Relaxed crystal structures

TiNbO3 (R-3), relaxed in r2SCAN+U:
{"group": "R-3", "cell": {"a": 5.07, "c": 14.88}, "sites": [["Nb", "6c", 0, 0, 0.3408], ["Ti", "6c", 0, 0, 0.1579], ["O", "18f", 0.3269, 0.0161, 0.2435]]}

TiGeO3 (R-3), relaxed in r2SCAN+U:
{"group": "R-3", "cell": {"a": 4.987, "c": 20.28}, "sites": [["Ge", "6c", 0, 0, 0.3997], ["Ti", "6c", 0, 0, 0.1708], ["O", "18f", 0.3346, 0.0066, 0.2189]]}

CdTiO3 (R-3), relaxed in PBEsol:
{"group": "R-3", "cell": {"a": 5.232, "c": 14.797}, "sites": [["Cd", "6c", 0, 0, 0.3635], ["Ti", "6c", 0, 0, 0.1495], ["O", "18f", 0.3214, 0.0443, 0.2409]]}

TiRuO3 (R-3), relaxed in PBEsol:
{"group": "R-3", "cell": {"a": 5.265, "c": 12.728}, "sites": [["Ru", "6c", 0, 0, 0.3402], ["Ti", "6c", 0, 0, 0.154], ["O", "18f", 0.327, 0.0043, 0.2489]]}
